Relaxed structures from a DFT study of CO2 adsorbed on bare TiN(111), ending in Ti

They can include metastable forms and reference structures, such as a clean host or a free molecule. Learned potentials proposed many of the starting structures, and made any amorphous part.

A slab (CN36O14Ti48, net moment 4.8 μB), relaxed in r2SCAN+rVV10 with the first 48 atoms held:
99
Lattice="10.3475 0 0 -5.1737 8.9612 0 0 0 25" pbc="T T F"
O 1.725 0 5
O 6.898 0 5
O -0.862 1.494 5
O 4.311 1.494 5
O 1.725 2.987 5
O 6.898 2.987 5
O -0.862 4.481 5
O 4.311 4.481 5
O -3.449 5.974 5
O 1.725 5.974 5
O -0.862 7.468 5
O 4.311 7.468 5
Ti 3.449 0 5.95
Ti 8.623 0 5.95
Ti 0.862 1.494 5.95
Ti 6.036 1.494 5.95
Ti -1.725 2.987 5.95
Ti 3.449 2.987 5.95
Ti 0.862 4.481 5.95
Ti 6.036 4.481 5.95
Ti -1.725 5.974 5.95
Ti 3.449 5.974 5.95
Ti -4.311 7.468 5.95
Ti 0.862 7.468 5.95
N 0 0 7.17
N 5.174 0 7.17
N 2.587 1.494 7.17
N 7.761 1.494 7.17
N 0 2.987 7.17
N 5.174 2.987 7.17
N -2.587 4.481 7.17
N 2.587 4.481 7.17
N 0 5.974 7.17
N 5.174 5.974 7.17
N -2.587 7.468 7.17
N 2.587 7.468 7.17
Ti 1.725 0 8.389
Ti 6.898 0 8.389
Ti -0.862 1.494 8.389
Ti 4.311 1.494 8.389
Ti 1.725 2.987 8.389
Ti 6.898 2.987 8.389
Ti -0.862 4.481 8.389
Ti 4.311 4.481 8.389
Ti -3.449 5.974 8.389
Ti 1.725 5.974 8.389
Ti -0.862 7.468 8.389
Ti 4.311 7.468 8.389
N 3.447 0.001 9.624
N 8.616 0.007 9.632
N 0.856 1.493 9.623
N 6.028 1.494 9.625
N 3.453 2.99 9.622
N 8.617 2.978 9.632
N 0.865 4.471 9.626
N 6.041 4.487 9.626
N -1.722 5.973 9.627
N 3.455 5.986 9.623
N -4.308 7.484 9.627
N 0.865 7.465 9.628
Ti 2.56 1.507 10.832
Ti 2.605 4.49 10.848
Ti -0.001 8.944 10.846
Ti 10.325 0.019 10.872
Ti 7.711 1.48 10.876
Ti -0.012 2.974 10.857
Ti 5.186 3.003 10.857
Ti -2.572 4.473 10.865
Ti 0.004 5.957 10.861
Ti 5.194 5.989 10.85
Ti -2.58 7.453 10.857
Ti 2.585 7.473 10.867
N 4.302 1.498 12.017
N 1.733 0.006 12.085
N 6.882 0.015 12.095
N -0.864 1.502 12.108
N 1.723 2.981 12.081
N 6.882 2.981 12.099
N -0.852 4.476 12.095
N 4.323 4.504 12.052
N -3.442 5.972 12.072
N 1.725 5.974 12.078
N -0.847 7.446 12.065
N 4.311 7.476 12.09
Ti 3.484 0.02 13.222
Ti 3.456 2.981 13.232
Ti 8.607 2.99 13.182
Ti 0.877 4.457 13.179
Ti 6.027 4.517 13.181
Ti 3.449 5.948 13.171
Ti -1.733 6.01 13.189
Ti 0.889 7.49 13.185
Ti 8.697 0.039 13.284
Ti 5.949 1.492 13.269
Ti -4.336 7.529 13.267
Ti 1.054 1.436 13.457
O 5.15 8.914 14.312
C 2.709 1.494 14.507
O 4.059 1.517 14.655

A slab (CN36O14Ti48, net moment 2.8 μB), relaxed in rev-vdW-DF2 with the first 48 atoms held:
99
Lattice="10.362 0 0 -5.181 8.9737 0 0 0 25.035" pbc="T T F"
O 1.727 0 5.007
O 6.908 0 5.007
O -0.863 1.496 5.007
O 4.317 1.496 5.007
O 1.727 2.991 5.007
O 6.908 2.991 5.007
O -0.863 4.487 5.007
O 4.317 4.487 5.007
O -3.454 5.982 5.007
O 1.727 5.982 5.007
O -0.863 7.479 5.007
O 4.317 7.479 5.007
Ti 3.454 0 5.958
Ti 8.635 0 5.958
Ti 0.863 1.496 5.958
Ti 6.045 1.496 5.958
Ti -1.727 2.991 5.958
Ti 3.454 2.991 5.958
Ti 0.863 4.487 5.958
Ti 6.045 4.487 5.958
Ti -1.727 5.982 5.958
Ti 3.454 5.982 5.958
Ti -4.317 7.479 5.958
Ti 0.863 7.479 5.958
N 0 0 7.18
N 5.181 0 7.18
N 2.591 1.496 7.18
N 7.772 1.496 7.18
N 0 2.991 7.18
N 5.181 2.991 7.18
N -2.591 4.487 7.18
N 2.591 4.487 7.18
N 0 5.982 7.18
N 5.181 5.982 7.18
N -2.591 7.479 7.18
N 2.591 7.479 7.18
Ti 1.727 0 8.401
Ti 6.908 0 8.401
Ti -0.863 1.496 8.401
Ti 4.317 1.496 8.401
Ti 1.727 2.991 8.401
Ti 6.908 2.991 8.401
Ti -0.863 4.487 8.401
Ti 4.317 4.487 8.401
Ti -3.454 5.982 8.401
Ti 1.727 5.982 8.401
Ti -0.863 7.479 8.401
Ti 4.317 7.479 8.401
N 3.461 0.009 9.639
N 0.867 1.507 9.639
N 6.053 1.49 9.644
N -1.724 2.984 9.645
N 3.461 3.004 9.639
N 0.855 4.492 9.644
N 6.052 4.482 9.642
N -1.731 5.983 9.644
N 3.446 5.988 9.642
N -4.313 7.486 9.638
N 0.855 7.478 9.645
N 3.456 8.97 9.644
Ti 5.176 5.974 10.83
Ti 0.01 0.019 10.868
Ti 5.184 0.001 10.887
Ti 2.598 1.51 10.873
Ti 7.781 1.474 10.896
Ti -0.001 2.994 10.887
Ti 5.198 2.983 10.877
Ti 2.575 4.497 10.877
Ti 7.782 4.464 10.88
Ti -0.024 5.981 10.896
Ti -2.579 7.495 10.868
Ti 2.566 7.477 10.88
N 1.743 0.028 12.088
N 4.328 1.508 12.115
N 9.501 1.481 12.132
N 1.732 3.007 12.115
N 6.914 2.986 12.119
N -0.879 4.497 12.142
N 4.324 4.498 12.09
N 1.72 5.986 12.12
N 6.893 5.988 12.056
N -0.877 7.474 12.132
N 4.329 7.468 12.055
N 1.742 8.965 12.142
Ti 3.456 0.025 13.199
Ti 0.884 1.509 13.199
Ti 6.062 1.507 13.214
Ti 3.467 3.014 13.207
Ti 8.633 2.982 13.207
Ti 0.865 4.506 13.214
Ti -4.297 7.513 13.239
Ti 0.857 7.472 13.207
Ti 6.029 4.552 13.269
Ti -1.818 5.998 13.269
Ti 3.518 6.001 13.269
Ti 3.513 8.902 13.269
C 5.213 6.037 14.564
O 6.574 6.073 14.766
O 4.561 7.233 14.764

A slab (CN36O14Ti48, net moment 2.7 μB), relaxed in vdW-DF2 with the first 48 atoms held:
99
Lattice="10.6041 0 0 -5.3021 9.1834 0 0 0 25.62" pbc="T T F"
O 1.768 0 5.124
O 7.069 0 5.124
O -0.883 1.531 5.124
O 4.418 1.531 5.124
O 1.768 3.061 5.124
O 7.069 3.061 5.124
O -0.883 4.592 5.124
O 4.418 4.592 5.124
O -3.535 6.122 5.124
O 1.768 6.122 5.124
O -0.883 7.653 5.124
O 4.418 7.653 5.124
Ti 3.534 0 6.098
Ti 8.837 0 6.098
Ti 0.883 1.531 6.098
Ti 6.186 1.531 6.098
Ti -1.768 3.061 6.098
Ti 3.534 3.061 6.098
Ti 0.883 4.592 6.098
Ti 6.186 4.592 6.098
Ti -1.768 6.122 6.098
Ti 3.534 6.122 6.098
Ti -4.418 7.653 6.098
Ti 0.883 7.653 6.098
N 0 0 7.348
N 5.302 0 7.348
N 2.651 1.531 7.348
N 7.953 1.531 7.348
N 0 3.061 7.348
N 5.302 3.061 7.348
N -2.651 4.592 7.348
N 2.651 4.592 7.348
N 0 6.122 7.348
N 5.302 6.122 7.348
N -2.651 7.653 7.348
N 2.651 7.653 7.348
Ti 1.768 0 8.597
Ti 7.069 0 8.597
Ti -0.883 1.531 8.597
Ti 4.418 1.531 8.597
Ti 1.768 3.061 8.597
Ti 7.069 3.061 8.597
Ti -0.883 4.592 8.597
Ti 4.418 4.592 8.597
Ti -3.535 6.122 8.597
Ti 1.768 6.122 8.597
Ti -0.883 7.653 8.597
Ti 4.418 7.653 8.597
N 3.54 0.006 9.861
N 0.886 1.539 9.861
N 6.194 1.526 9.866
N 3.541 3.073 9.86
N 8.839 3.055 9.867
N 0.876 4.596 9.866
N 6.191 4.59 9.867
N -1.773 6.122 9.867
N 3.53 6.127 9.867
N -4.415 7.658 9.862
N 0.877 7.652 9.867
N 3.538 9.178 9.867
Ti 0.008 0.016 11.121
Ti 5.303 0.003 11.134
Ti 2.658 1.545 11.122
Ti 7.964 1.504 11.146
Ti 0.001 3.063 11.134
Ti 5.32 3.053 11.128
Ti 2.634 4.603 11.128
Ti 7.963 4.569 11.133
Ti -0.029 6.119 11.146
Ti 5.298 6.114 11.095
Ti 2.627 7.65 11.133
Ti -2.642 7.667 11.121
N 7.057 6.127 12.341
N 4.428 7.644 12.34
N 1.782 0.025 12.367
N 4.428 1.54 12.397
N 9.721 1.518 12.412
N 1.77 3.075 12.397
N 7.075 3.054 12.398
N -0.897 4.6 12.422
N 4.422 4.598 12.374
N 1.758 6.124 12.399
N -0.895 7.648 12.412
N 1.78 9.176 12.422
Ti 3.534 0.021 13.504
Ti 0.902 1.539 13.504
Ti 6.203 1.545 13.519
Ti 3.545 3.08 13.51
Ti 8.833 3.054 13.508
Ti 0.888 4.613 13.519
Ti 0.88 7.647 13.508
Ti 6.167 4.651 13.596
Ti -1.859 6.139 13.578
Ti 3.595 6.135 13.596
Ti -4.391 7.699 13.578
Ti 3.595 9.113 13.578
C 5.323 6.159 14.915
O 6.691 6.195 15.128
O 4.668 7.361 15.126

A slab (CN36O14Ti48), relaxed in rev-vdW-DF2 with the first 48 atoms held:
99
Lattice="10.362 0 0 -5.181 8.9737 0 0 0 25.035" pbc="T T F"
O 1.727 0 5.007
O 6.908 0 5.007
O -0.863 1.496 5.007
O 4.317 1.496 5.007
O 1.727 2.991 5.007
O 6.908 2.991 5.007
O -0.863 4.487 5.007
O 4.317 4.487 5.007
O -3.454 5.982 5.007
O 1.727 5.982 5.007
O -0.863 7.479 5.007
O 4.317 7.479 5.007
Ti 3.454 0 5.958
Ti 8.635 0 5.958
Ti 0.863 1.496 5.958
Ti 6.045 1.496 5.958
Ti -1.727 2.991 5.958
Ti 3.454 2.991 5.958
Ti 0.863 4.487 5.958
Ti 6.045 4.487 5.958
Ti -1.727 5.982 5.958
Ti 3.454 5.982 5.958
Ti -4.317 7.479 5.958
Ti 0.863 7.479 5.958
N 0 0 7.18
N 5.181 0 7.18
N 2.591 1.496 7.18
N 7.772 1.496 7.18
N 0 2.991 7.18
N 5.181 2.991 7.18
N -2.591 4.487 7.18
N 2.591 4.487 7.18
N 0 5.982 7.18
N 5.181 5.982 7.18
N -2.591 7.479 7.18
N 2.591 7.479 7.18
Ti 1.727 0 8.401
Ti 6.908 0 8.401
Ti -0.863 1.496 8.401
Ti 4.317 1.496 8.401
Ti 1.727 2.991 8.401
Ti 6.908 2.991 8.401
Ti -0.863 4.487 8.401
Ti 4.317 4.487 8.401
Ti -3.454 5.982 8.401
Ti 1.727 5.982 8.401
Ti -0.863 7.479 8.401
Ti 4.317 7.479 8.401
N 3.454 0 9.637
N 8.629 0.007 9.646
N 0.857 1.497 9.637
N 6.038 1.497 9.639
N 3.458 2.995 9.636
N 8.629 2.982 9.646
N 0.867 4.477 9.639
N 6.05 4.494 9.637
N -1.725 5.982 9.638
N 3.458 5.995 9.636
N -4.315 7.493 9.64
N 0.866 7.474 9.638
Ti 2.566 1.507 10.844
Ti 10.341 0.019 10.886
Ti 7.725 1.484 10.895
Ti -0.011 2.982 10.873
Ti 5.195 3.009 10.869
Ti -2.581 4.477 10.876
Ti 2.608 4.498 10.866
Ti 0.005 5.966 10.871
Ti 5.2 5.998 10.866
Ti -2.584 7.468 10.875
Ti 2.587 7.488 10.884
Ti -0.001 8.954 10.86
N 4.309 1.5 12.037
N 1.738 0.006 12.104
N 6.887 0.013 12.131
N -0.864 1.51 12.133
N 1.721 2.988 12.102
N 6.892 2.986 12.13
N -0.855 4.478 12.119
N 4.334 4.51 12.082
N -3.443 5.984 12.107
N 1.728 5.98 12.103
N -0.849 7.456 12.095
N 4.317 7.486 12.108
Ti 3.489 0.024 13.23
Ti 3.459 2.981 13.231
Ti 8.622 2.996 13.195
Ti 0.878 4.466 13.195
Ti 6.041 4.524 13.186
Ti -1.728 6.005 13.186
Ti 3.451 5.962 13.18
Ti 0.884 7.485 13.187
Ti 8.72 0.026 13.299
Ti 5.962 1.5 13.271
Ti -4.349 7.546 13.28
Ti 1.058 1.428 13.458
O 5.147 8.932 14.354
C 2.723 1.5 14.529
O 4.074 1.523 14.684

A slab (CN36O14Ti48), relaxed in vdW-DF2 with the first 48 atoms held:
99
Lattice="10.6041 0 0 -5.3021 9.1834 0 0 0 25.62" pbc="T T F"
O 1.768 0 5.124
O 7.069 0 5.124
O -0.883 1.531 5.124
O 4.418 1.531 5.124
O 1.768 3.061 5.124
O 7.069 3.061 5.124
O -0.883 4.592 5.124
O 4.418 4.592 5.124
O -3.535 6.122 5.124
O 1.768 6.122 5.124
O -0.883 7.653 5.124
O 4.418 7.653 5.124
Ti 3.534 0 6.098
Ti 8.837 0 6.098
Ti 0.883 1.531 6.098
Ti 6.186 1.531 6.098
Ti -1.768 3.061 6.098
Ti 3.534 3.061 6.098
Ti 0.883 4.592 6.098
Ti 6.186 4.592 6.098
Ti -1.768 6.122 6.098
Ti 3.534 6.122 6.098
Ti -4.418 7.653 6.098
Ti 0.883 7.653 6.098
N 0 0 7.348
N 5.302 0 7.348
N 2.651 1.531 7.348
N 7.953 1.531 7.348
N 0 3.061 7.348
N 5.302 3.061 7.348
N -2.651 4.592 7.348
N 2.651 4.592 7.348
N 0 6.122 7.348
N 5.302 6.122 7.348
N -2.651 7.653 7.348
N 2.651 7.653 7.348
Ti 1.768 0 8.597
Ti 7.069 0 8.597
Ti -0.883 1.531 8.597
Ti 4.418 1.531 8.597
Ti 1.768 3.061 8.597
Ti 7.069 3.061 8.597
Ti -0.883 4.592 8.597
Ti 4.418 4.592 8.597
Ti -3.535 6.122 8.597
Ti 1.768 6.122 8.597
Ti -0.883 7.653 8.597
Ti 4.418 7.653 8.597
N 3.532 0.001 9.86
N 8.83 0.006 9.869
N 0.879 1.531 9.863
N 6.176 1.532 9.86
N 3.537 3.063 9.859
N 8.831 3.051 9.868
N 0.887 4.58 9.861
N 6.19 4.597 9.859
N -1.766 6.123 9.859
N 3.54 6.133 9.857
N 0.885 7.65 9.86
N -4.415 7.668 9.864
Ti 10.577 0.023 11.141
Ti 2.623 1.546 11.107
Ti 7.895 1.512 11.144
Ti -0.014 3.046 11.124
Ti 5.316 3.077 11.124
Ti -2.637 4.582 11.122
Ti 2.672 4.604 11.114
Ti 0.006 6.102 11.122
Ti 5.325 6.14 11.114
Ti -2.645 7.644 11.126
Ti 2.649 7.66 11.131
Ti -0.008 9.163 11.111
N 4.412 1.534 12.318
N 1.78 0.003 12.388
N 7.049 0.011 12.407
N 9.705 1.544 12.405
N 1.763 3.058 12.39
N 7.054 3.055 12.409
N -0.874 4.582 12.406
N 4.435 4.615 12.36
N -3.523 6.122 12.386
N 1.768 6.122 12.386
N -0.871 7.628 12.375
N 4.417 7.659 12.388
Ti 8.821 3.059 13.492
Ti 0.901 4.565 13.493
Ti 6.182 4.631 13.49
Ti 3.532 6.096 13.484
Ti -1.775 6.153 13.491
Ti 0.91 7.669 13.489
Ti 3.577 0.018 13.555
Ti 8.923 0.03 13.618
Ti 6.104 1.532 13.588
Ti 3.546 3.057 13.559
Ti -4.45 7.716 13.597
Ti 1.111 1.462 13.816
O 5.273 9.142 14.666
C 2.794 1.536 14.87
O 4.152 1.559 15.041
